Relaxed structures from a DFT study of the gas-phase silylation InCl3 + Si2H6 → In(SiH3)Cl2 + SiH3Cl

They can include metastable forms and fragments. Learned potentials proposed many of the starting structures.

A free molecule (2 Cl, 3 H, 1 In and 1 Si atoms, singlet), relaxed in ωB97X-D3(BJ):
7
pbc="F F F"
In -0.657 -1.012 -0.385
Cl -0.493 -2.035 -2.456
Cl -2.236 -2.097 0.919
Si 0.664 0.998 0.369
H 1.745 1.276 -0.607
H -0.26 2.156 0.453
H 1.238 0.713 1.707

The products' complex (3 Cl, 6 H, 1 In and 2 Si atoms, singlet), relaxed in ωB97X-D3(BJ):
12
pbc="F F F"
In 0.558 -0.852 -0.434
Cl -0.085 -1.752 1.636
Cl -0.889 1.425 0.102
Cl -0.938 -1.625 -2.048
Si 2.835 0.12 -0.886
H 3.242 0.956 0.271
H 3.816 -0.978 -1.075
H 2.782 0.957 -2.11
Si -2.575 0.541 1.011
H -2.801 -0.75 0.344
H -2.289 0.447 2.452
H -3.656 1.511 0.736
